Relaxed structures from a DFT study of Ni on Ga's site at the threading mixed (a+c) dislocation in GaN (P63mc)

They can include metastable forms and reference structures, such as a clean host or a free molecule. Learned potentials proposed many of the starting structures, and made any amorphous part.

The defect in the dipole's cell (Ga335N336Ni, net moment 1 μB), relaxed in r2SCAN:
672
Lattice="19.2073 -19.3712 2.4399 18.9034 19.3712 -3.2153 0 0 10.3674" pbc="T T T"
N 16.954 11.995 -1.873
N 21.715 9.214 -1.77
N 20.17 11.985 -1.759
N 23.339 11.994 -1.79
N 15.477 14.844 -1.825
N 18.725 14.77 -1.667
Ga 13.678 10.164 -1.558
N 21.92 14.762 -1.64
Ga 28.062 7.445 -1.475
N 17.447 17.575 -1.46
Ga 26.458 10.159 -1.358
N 20.624 17.537 -1.442
Ga 16.895 10.119 -1.279
Ga 15.338 12.949 -1.327
Ga 24.925 7.422 -1.185
Ga 23.305 10.157 -1.173
Ga 24.94 12.913 -1.181
Ga 26.643 4.714 -1.101
Ga 18.552 7.351 -1.139
Ga 21.765 7.388 -1.078
Ga 20.118 10.133 -1.148
Ga 18.573 12.9 -1.134
Ga 21.775 12.907 -1.09
Ga 17.151 15.702 -1.013
Ga 20.344 4.614 -0.906
Ga 23.524 4.647 -0.926
Ga 20.357 15.673 -0.946
Ga 28.588 2.091 -0.786
Ga 35.316 0.988 -0.66
Ga 32.17 1.284 -0.66
Ga 25.461 1.911 -0.681
Ga 19.078 18.455 -0.729
Ga 19.145 1.824 -0.617
Ga 22.305 1.866 -0.623
Ga 30.314 -0.529 -0.509
N 32.485 4.826 -0.36
Ga 21.062 -0.926 -0.289
Ga 24.223 -0.89 -0.317
Ga 27.362 -0.813 -0.336
N 7.073 4.639 -0.286
Ga 34.111 3.814 -0.186
Ga 12.848 0.539 -0.124
N 10.348 4.574 -0.116
N 8.859 7.394 -0.068
Ga 26.214 -3.636 0.023
Ga 9.878 0.84 0.029
Ga 3.558 0.919 0.04
Ga 6.726 0.911 0.034
N 31.31 -4.395 0.107
N 10.522 10.205 0.093
Ga 29.488 -3.564 0.234
N 12.118 7.323 0.216
Ga 16.794 -3.797 0.321
Ga 5.435 3.694 0.255
Ga 8.648 3.663 0.326
N 29.533 4.814 0.336
N 13.712 4.408 0.401
Ga 7.206 6.467 0.448
N 13.722 10.179 0.415
N 27.988 7.472 0.467
Ga 11.923 3.574 0.555
Ga 10.426 6.411 0.635
N 15.33 7.282 0.59
N 26.409 10.183 0.587
N 15.374 12.969 0.641
Ga 31.274 -6.292 0.716
N 12.202 -4.771 0.731
N 16.918 10.123 0.687
Ga 15.4 -6.584 0.839
Ga 31.167 4.087 0.771
N 26.6 4.688 0.843
N 18.569 7.331 0.825
N 24.898 7.417 0.761
N 20.118 10.135 0.81
N 23.282 10.166 0.778
N 18.573 12.918 0.826
N 24.895 12.945 0.768
N 10.645 -7.441 0.895
N 17.134 4.505 0.931
Ga 29.612 6.616 0.942
N 21.765 7.375 0.877
Ga 12.081 9.204 0.861
N 21.751 12.928 0.864
N 17.131 15.729 0.948
N 33.478 -1.653 0.973
N 23.53 4.622 1.026
Ga 13.673 6.287 1.014
N 20.322 15.704 1.011
Ga 13.848 -9.266 1.084
N 20.369 4.581 1.054
Ga 28.021 9.278 1.083
Ga 13.694 12.055 1.063
N 7.553 -7.391 1.244
Ga 13.845 -4.062 1.19
Ga 33.126 -3.533 1.227
N 28.638 2.017 1.165
Ga 15.277 9.174 1.185
N 19.039 18.495 1.225
Ga 12.276 -6.583 1.343
N 9.224 -4.668 1.271
N 35.338 1.038 1.299
N 32.207 1.35 1.283
N 19.172 1.78 1.342
N 22.336 1.833 1.334
N 25.495 1.873 1.277
Ga 26.508 6.533 1.339
Ga 16.933 11.982 1.344
N 30.29 -0.548 1.415
N 16.014 1.634 1.357
Ga 16.955 6.401 1.405
Ga 18.512 9.2 1.404
Ga 24.882 9.25 1.354
Ga 23.34 11.993 1.444
Ga 15.448 14.8 1.387
Ga 10.7 -9.244 1.517
N 6.158 -4.609 1.496
Ga 28.201 3.847 1.459
Ga 23.377 6.48 1.531
Ga 21.719 9.226 1.46
Ga 20.157 11.978 1.467
N 11.2 -1.985 1.565
N 24.248 -0.927 1.638
N 27.377 -0.857 1.613
Ga 15.617 3.506 1.595
Ga 20.194 6.451 1.554
Ga 18.7 14.747 1.554
Ga 21.9 14.747 1.589
N 8.055 -1.851 1.682
N 14.765 -1.364 1.708
N 17.907 -1.058 1.728
N 21.087 -0.966 1.668
Ga 35.137 -0.847 1.717
Ga 25.142 3.733 1.698
Ga 9.166 -6.506 1.787
N 4.891 -1.833 1.754
N 12.832 0.568 1.805
Ga 18.817 3.652 1.75
Ga 22.003 3.698 1.778
N 34.114 3.89 1.763
Ga 17.425 17.539 1.764
Ga 20.596 17.514 1.785
Ga 10.829 -3.823 1.853
N 23.037 -3.713 1.947
Ga 32.113 -0.577 1.852
N 19.878 -3.749 2.024
N 26.245 -3.677 1.985
N 3.585 0.943 1.995
N 6.751 0.938 1.988
N 9.893 0.881 1.981
Ga 27.152 1.029 1.992
Ga 30.333 1.442 2.006
N 23.06 -14.726 2.113
Ga 7.764 -3.71 2.135
Ga 17.674 0.829 2.109
Ga 20.81 0.91 2.085
Ga 23.971 0.948 2.054
Ga 33.825 2.031 2.077
N 19.885 -14.719 2.174
N 24.824 -11.971 2.246
N 21.625 -6.487 2.189
N 24.818 -6.461 2.17
N 29.513 -3.572 2.181
N 5.462 3.718 2.213
N 21.626 -11.98 2.262
N 23.269 -9.226 2.257
N 26.486 -9.201 2.316
N 28.057 -6.405 2.319
N 16.773 -3.88 2.259
Ga 4.628 -3.693 2.25
Ga 29.046 -1.68 2.344
Ga 14.653 0.577 2.253
N 8.68 3.697 2.289
N 16.758 -14.646 2.355
N 18.47 -11.963 2.422
N 20.094 -9.244 2.357
N 18.476 -6.534 2.375
Ga 19.559 -1.883 2.444
Ga 22.721 -1.841 2.388
Ga 25.884 -1.794 2.381
Ga 12.879 -1.402 2.409
Ga 9.703 -1.004 2.385
Ga 6.516 -0.932 2.447
N 7.23 6.486 2.408
Ga 19.592 -18.447 2.505
Ga 16.394 -2.033 2.537
Ga 3.342 -0.924 2.479
N 11.956 3.595 2.513
N 16.939 -9.248 2.622
N 31.079 3.744 2.576
N 10.463 6.429 2.602
Ga 21.461 -15.684 2.709
N 31.341 -6.295 2.695
Ga 21.495 -4.622 2.691
Ga 24.672 -4.586 2.667
Ga 11.56 1.699 2.713
Ga 2.034 1.847 2.718
Ga 5.205 1.849 2.703
Ga 8.38 1.816 2.721
Ga 18.312 -15.671 2.808
Ga 23.218 -12.91 2.844
N 15.329 -11.921 2.762
Ga 23.239 -7.372 2.842
N 15.341 -6.554 2.778
Ga 27.928 -4.503 2.792
N 12.118 9.196 2.833
Ga 20.056 -12.919 2.929
Ga 21.696 -10.154 2.933
Ga 24.873 -10.128 2.906
Ga 26.442 -7.331 2.897
Ga 18.391 -4.68 2.861
Ga 7.093 4.612 2.935
Ga 32.672 4.7 2.879
N 29.564 6.524 2.884
Ga 28.083 -10.116 3.031
N 13.786 -9.231 3.025
Ga 20.09 -7.408 2.951
N 13.727 -3.776 3.008
N 13.736 6.298 2.993
N 27.976 9.238 3.025
N 13.717 12.066 3.037
Ga 18.552 -10.159 3.115
Ga 29.678 -7.275 3.132
Ga 10.356 4.53 3.097
Ga 8.848 7.377 3.148
Ga 16.931 -12.877 3.165
N 12.19 -11.876 3.23
Ga 16.97 -7.434 3.239
N 33.114 -3.53 3.182
N 15.309 9.172 3.157
N 12.213 -6.523 3.282
Ga 15.318 -4.716 3.334
Ga 31.359 -4.426 3.342
N 26.458 6.488 3.283
N 24.856 9.231 3.301
Ga 10.489 10.192 3.305
N 16.954 11.996 3.311
N 28.128 3.76 3.399
N 16.982 6.38 3.372
Ga 12.079 7.297 3.425
N 18.527 9.196 3.365
N 21.713 9.215 3.414
N 20.169 11.986 3.425
N 23.338 11.995 3.394
N 15.476 14.845 3.359
Ga 15.415 -10.132 3.457
N 10.635 -9.2 3.458
N 15.544 3.521 3.53
N 20.185 6.427 3.511
N 23.346 6.448 3.483
N 18.724 14.771 3.517
N 21.919 14.763 3.544
Ga 13.818 -12.775 3.616
N 25.084 3.681 3.646
Ga 13.759 4.419 3.641
Ga 29.751 4.726 3.601
Ga 13.678 10.165 3.626
Ga 13.841 -7.438 3.679
N 9.103 -6.461 3.731
N 35.105 -0.811 3.669
N 18.774 3.622 3.709
N 21.956 3.656 3.733
Ga 28.056 7.442 3.707
N 20.623 17.538 3.742
N 17.446 17.577 3.724
N 10.734 -3.738 3.789
N 32.085 -0.561 3.788
Ga 15.297 7.291 3.8
Ga 26.456 10.16 3.827
Ga 12.265 -10.094 3.892
N 30.264 1.325 3.941
Ga 16.895 10.119 3.905
Ga 15.338 12.949 3.856
Ga 12.35 -4.724 3.977
N 20.756 0.861 4.038
N 23.909 0.895 4.009
N 27.084 0.972 3.951
N 33.824 2.098 4.025
Ga 18.551 7.351 4.045
Ga 24.922 7.424 3.999
Ga 20.117 10.134 4.036
Ga 23.303 10.158 4.011
Ga 18.573 12.901 4.05
Ga 24.94 12.914 4.003
Ga 10.708 -7.411 4.14
N 7.698 -3.66 4.081
N 17.624 0.79 4.059
Ga 17.089 4.556 4.145
Ga 26.631 4.719 4.086
Ga 21.764 7.388 4.106
Ga 21.775 12.908 4.094
N 4.577 -3.654 4.202
Ga 33.464 -1.722 4.191
N 14.617 0.55 4.186
Ga 17.151 15.704 4.171
Ga 20.356 15.674 4.238
N 22.669 -1.892 4.342
N 25.834 -1.851 4.336
N 28.968 -1.774 4.299
N 12.824 -1.325 4.345
N 9.644 -0.952 4.345
Ga 20.342 4.614 4.278
Ga 23.52 4.647 4.259
N 19.508 -1.937 4.398
N 3.293 -0.883 4.434
N 6.459 -0.885 4.403
Ga 28.589 2.085 4.397
N 19.617 -18.417 4.462
Ga 7.577 -7.386 4.485
Ga 9.252 -4.689 4.515
N 16.391 -2.111 4.487
Ga 35.315 0.983 4.524
Ga 32.174 1.288 4.522
Ga 25.461 1.911 4.5
Ga 19.076 18.457 4.455
N 21.445 -4.662 4.643
N 24.643 -4.621 4.627
Ga 15.989 1.711 4.579
Ga 19.144 1.823 4.567
Ga 22.305 1.866 4.56
N 21.484 -15.66 4.663
Ga 6.15 -4.623 4.731
Ga 30.318 -0.534 4.659
N 11.498 1.782 4.672
N 1.988 1.887 4.672
N 5.162 1.889 4.658
N 8.341 1.864 4.678
N 18.33 -15.638 4.758
N 23.229 -12.893 4.798
N 23.219 -7.388 4.797
N 18.315 -4.737 4.806
N 27.917 -4.555 4.762
Ga 11.148 -2.07 4.799
Ga 27.364 -0.813 4.847
N 32.572 4.8 4.81
N 20.053 -12.9 4.878
N 21.683 -10.151 4.884
N 24.879 -10.125 4.864
N 20.046 -7.427 4.898
N 26.446 -7.347 4.86
Ga 8.023 -1.883 4.909
Ga 14.735 -1.283 4.945
Ga 17.886 -0.996 4.949
Ga 21.062 -0.926 4.894
Ga 24.223 -0.891 4.867
N 7.074 4.639 4.897
N 28.108 -10.115 4.997
Ga 4.862 -1.854 4.982
Ga 34.18 3.789 5.007
N 16.909 -12.849 5.103
N 18.519 -10.156 5.06
N 29.715 -7.292 5.106
Ga 12.849 0.539 5.059
N 10.349 4.574 5.068
N 8.859 7.394 5.116
Ga 18.077 -17.501 5.217
N 16.902 -7.464 5.181
Ga 23.013 -3.679 5.174
Ga 26.214 -3.636 5.206
Ga 9.878 0.84 5.213
Ga 3.558 0.919 5.224
Ga 6.726 0.911 5.217
Ga 23.097 -14.754 5.342
N 15.201 -4.808 5.272
N 31.31 -4.394 5.29
Ga 19.864 -3.709 5.256
N 10.523 10.204 5.277
Ga 19.941 -14.755 5.407
N 15.36 -10.149 5.396
Ga 21.625 -6.461 5.421
Ga 24.801 -6.434 5.396
Ga 29.487 -3.564 5.417
Ga 5.437 3.694 5.439
N 12.118 7.323 5.399
Ga 21.658 -11.992 5.494
Ga 24.835 -11.98 5.471
Ga 23.275 -9.217 5.487
Ga 26.473 -9.196 5.538
Ga 28.021 -6.385 5.538
Ga 16.794 -3.797 5.505
Ga 8.649 3.663 5.51
Ga 16.843 -14.7 5.58
N 13.766 -12.829 5.553
Ga 20.121 -9.236 5.593
N 13.766 -7.474 5.62
Ga 18.498 -6.506 5.616
N 13.712 4.408 5.584
N 29.657 4.746 5.555
Ga 7.207 6.467 5.631
N 28.009 7.45 5.647
N 13.722 10.179 5.599
Ga 18.526 -11.983 5.661
Ga 11.923 3.574 5.739
N 12.205 -10.135 5.833
Ga 10.426 6.411 5.819
N 15.331 7.282 5.773
N 26.418 10.174 5.771
N 15.374 12.969 5.824
Ga 16.988 -9.26 5.864
Ga 31.274 -6.291 5.9
N 12.201 -4.77 5.915
N 24.908 7.412 5.946
N 16.919 10.123 5.871
Ga 15.407 -11.962 5.997
Ga 15.399 -6.583 6.023
N 26.626 4.683 6.027
N 18.57 7.331 6.009
Ga 12.082 9.204 6.044
N 20.119 10.134 5.994
N 23.286 10.164 5.962
N 18.573 12.918 6.01
N 21.752 12.927 6.048
N 24.899 12.942 5.952
N 10.643 -7.436 6.079
Ga 31.331 4.081 6.058
N 17.135 4.505 6.115
Ga 29.638 6.583 6.108
N 21.769 7.373 6.061
N 17.131 15.73 6.132
N 33.481 -1.65 6.156
N 20.372 4.581 6.238
N 23.54 4.62 6.21
Ga 13.673 6.287 6.198
Ga 13.694 12.055 6.247
N 20.323 15.704 6.195
Ga 13.847 -9.264 6.269
N 28.636 1.995 6.347
Ga 28.031 9.262 6.264
N 7.551 -7.39 6.428
Ga 13.845 -4.061 6.375
Ga 33.125 -3.532 6.411
Ga 15.278 9.174 6.369
N 19.038 18.496 6.409
Ga 12.286 -11.927 6.484
Ga 12.276 -6.582 6.527
N 9.223 -4.666 6.455
N 35.321 1.043 6.486
N 32.181 1.376 6.467
N 16.014 1.633 6.541
N 19.172 1.78 6.526
N 22.337 1.833 6.518
N 25.496 1.872 6.458
Ga 26.52 6.528 6.525
Ga 24.887 9.246 6.537
Ga 16.933 11.982 6.527
N 30.298 -0.576 6.59
Ga 28.235 3.835 6.625
Ga 16.956 6.401 6.589
Ga 18.513 9.2 6.587
Ga 21.721 9.225 6.643
Ga 23.342 11.991 6.627
Ga 15.447 14.801 6.57
Ga 10.696 -9.238 6.702
N 6.157 -4.609 6.68
N 11.2 -1.985 6.749
Ga 20.197 6.451 6.738
Ga 23.382 6.479 6.715
Ga 20.158 11.978 6.65
Ga 18.7 14.747 6.738
N 24.249 -0.926 6.822
N 27.379 -0.86 6.799
Ga 15.618 3.506 6.78
Ga 21.901 14.747 6.773
N 8.054 -1.85 6.866
N 4.89 -1.832 6.938
N 14.764 -1.365 6.892
N 17.907 -1.058 6.911
N 21.087 -0.965 6.851
Ga 35.137 -0.842 6.903
Ga 18.82 3.652 6.934
Ga 25.157 3.733 6.881
N 34.109 3.887 6.91
Ga 17.424 17.54 6.948
Ga 9.164 -6.504 6.972
Ga 10.828 -3.822 7.037
Ga 32.12 -0.58 7.036
N 12.832 0.569 6.989
Ga 22.009 3.699 6.962
Ga 20.596 17.515 6.969
N 23.037 -3.713 7.131
N 18.032 -17.454 7.172
N 19.878 -3.749 7.207
N 26.245 -3.678 7.168
N 3.582 0.944 7.179
N 6.75 0.939 7.172
N 9.893 0.881 7.165
Ga 23.971 0.949 7.238
Ga 27.143 1.025 7.18
Ga 30.297 1.361 7.172
N 23.063 -14.726 7.297
Ga 7.764 -3.709 7.319
Ga 17.674 0.829 7.293
Ga 20.81 0.91 7.268
Ga 33.804 2.053 7.276
N 19.895 -14.719 7.358
N 21.63 -11.979 7.445
N 24.826 -11.971 7.429
N 23.27 -9.226 7.441
N 21.626 -6.486 7.373
N 24.818 -6.462 7.354
N 16.773 -3.88 7.442
Ga 4.627 -3.692 7.434
N 29.512 -3.578 7.365
Ga 14.653 0.577 7.437
N 5.46 3.719 7.397
N 16.787 -14.642 7.52
N 20.096 -9.243 7.54
N 26.486 -9.202 7.499
N 28.057 -6.407 7.503
Ga 29.044 -1.692 7.533
N 8.679 3.698 7.473
N 18.479 -11.961 7.605
N 18.477 -6.534 7.559
Ga 19.559 -1.883 7.627
Ga 22.721 -1.841 7.571
Ga 25.884 -1.796 7.564
Ga 12.878 -1.401 7.592
Ga 9.702 -1.004 7.569
Ga 6.516 -0.931 7.631
N 7.23 6.486 7.592
Ga 19.594 -18.448 7.69
Ga 16.393 -2.034 7.72
Ga 3.341 -0.923 7.663
N 11.956 3.595 7.697
N 16.941 -9.249 7.805
N 10.463 6.429 7.786
Ga 21.467 -15.685 7.894
N 15.343 -11.925 7.937
N 31.341 -6.296 7.878
Ga 21.495 -4.622 7.875
Ga 24.671 -4.587 7.851
Ga 11.56 1.699 7.897
Ga 2.03 1.848 7.902
Ga 5.203 1.849 7.887
Ga 8.379 1.816 7.905
N 31.175 3.792 7.891
Ga 18.326 -15.671 7.994
Ga 23.22 -12.91 8.028
Ga 23.239 -7.372 8.026
N 15.341 -6.556 7.961
Ga 18.391 -4.68 8.045
Ga 27.927 -4.506 7.976
N 29.566 6.532 8.046
N 12.118 9.196 8.017
Ga 20.062 -12.918 8.112
Ga 21.697 -10.154 8.117
Ga 24.873 -10.128 8.09
Ga 20.091 -7.408 8.134
Ga 26.442 -7.332 8.081
Ga 7.092 4.612 8.119
Ni 32.758 4.706 8.136
Ga 28.084 -10.116 8.215
N 13.79 -9.236 8.208
N 13.727 -3.778 8.193
N 13.736 6.298 8.176
N 27.978 9.236 8.206
N 13.718 12.066 8.221
Ga 16.943 -12.88 8.345
Ga 18.555 -10.159 8.299
Ga 29.679 -7.276 8.316
Ga 10.355 4.53 8.28
Ga 8.848 7.377 8.332
N 15.309 9.171 8.341
N 12.226 -11.899 8.425
Ga 16.971 -7.434 8.422
N 33.113 -3.529 8.365
N 12.215 -6.527 8.466
Ga 15.318 -4.718 8.518
Ga 31.359 -4.428 8.527
N 26.464 6.485 8.469
N 18.527 9.195 8.549
N 24.858 9.23 8.484
Ga 10.489 10.192 8.489
Ga 15.419 -10.137 8.637
N 10.644 -9.211 8.643
N 28.137 3.75 8.558
N 16.982 6.38 8.556
Ga 12.079 7.297 8.609
N 15.544 3.521 8.714
N 20.186 6.427 8.695
N 23.348 6.447 8.666
Ga 13.862 -12.811 8.81
N 25.09 3.681 8.828
Ga 13.759 4.419 8.824
Ga 29.738 4.759 8.777
Ga 13.842 -7.442 8.863
N 9.107 -6.466 8.915
N 35.104 -0.809 8.854
N 18.775 3.622 8.892
N 21.958 3.656 8.916
N 10.734 -3.74 8.972
N 32.082 -0.561 8.969
Ga 15.297 7.29 8.983
Ga 12.275 -10.108 9.076
N 27.083 0.973 9.138
N 30.259 1.325 9.113
Ga 12.35 -4.727 9.16
N 17.624 0.79 9.242
N 20.756 0.862 9.222
N 23.909 0.896 9.193
N 33.819 2.102 9.225
Ga 10.711 -7.419 9.323
N 7.7 -3.662 9.265
Ga 17.089 4.556 9.328
N 4.579 -3.655 9.386
Ga 33.463 -1.72 9.378
N 14.617 0.55 9.37
N 22.669 -1.892 9.526
N 25.834 -1.851 9.519
N 28.969 -1.774 9.486
N 12.824 -1.326 9.528
N 9.644 -0.953 9.528
N 19.611 -18.414 9.646
N 19.508 -1.937 9.582
N 3.293 -0.883 9.618
N 6.46 -0.886 9.586
Ga 7.58 -7.392 9.668
Ga 9.254 -4.692 9.698
N 16.391 -2.111 9.671
N 21.479 -15.659 9.848
N 21.445 -4.662 9.827
N 24.643 -4.621 9.811
Ga 15.989 1.711 9.763
N 5.161 1.889 9.842
N 18.316 -15.633 9.946
Ga 6.152 -4.625 9.915
N 27.917 -4.555 9.946
N 11.498 1.782 9.856
N 1.987 1.888 9.856
N 8.34 1.864 9.861
N 23.229 -12.893 9.982
N 24.879 -10.125 10.048
N 23.219 -7.388 9.981
N 26.446 -7.347 10.044
N 18.315 -4.736 9.99
Ga 11.148 -2.072 9.982
N 20.055 -12.9 10.062
N 21.683 -10.151 10.068
N 20.047 -7.426 10.082
Ga 8.023 -1.884 10.092
Ga 14.735 -1.283 10.129
Ga 17.886 -0.996 10.133
N 18.52 -10.157 10.244
N 28.108 -10.115 10.181
Ga 4.862 -1.855 10.166
N 16.915 -12.85 10.288
N 29.715 -7.292 10.29
Ga 18.067 -17.498 10.399
N 16.903 -7.463 10.365
Ga 19.865 -3.709 10.44
Ga 23.013 -3.679 10.358
Ga 23.094 -14.753 10.526
N 15.202 -4.809 10.455
Ga 19.933 -14.754 10.592
N 15.364 -10.148 10.579
Ga 21.625 -6.461 10.605
Ga 24.801 -6.434 10.58
Ga 21.658 -11.992 10.678
Ga 24.835 -11.98 10.655
Ga 23.275 -9.217 10.671
Ga 26.473 -9.196 10.721
Ga 28.021 -6.385 10.722
Ga 16.815 -14.696 10.774
N 13.799 -12.846 10.751
Ga 18.529 -11.984 10.845
Ga 20.122 -9.236 10.777
N 13.767 -7.476 10.803
Ga 18.499 -6.505 10.799
N 12.212 -10.143 11.015
Ga 16.991 -9.259 11.047
Ga 15.419 -11.959 11.187
Ga 12.299 -11.945 11.655
N 18.03 -17.453 12.354
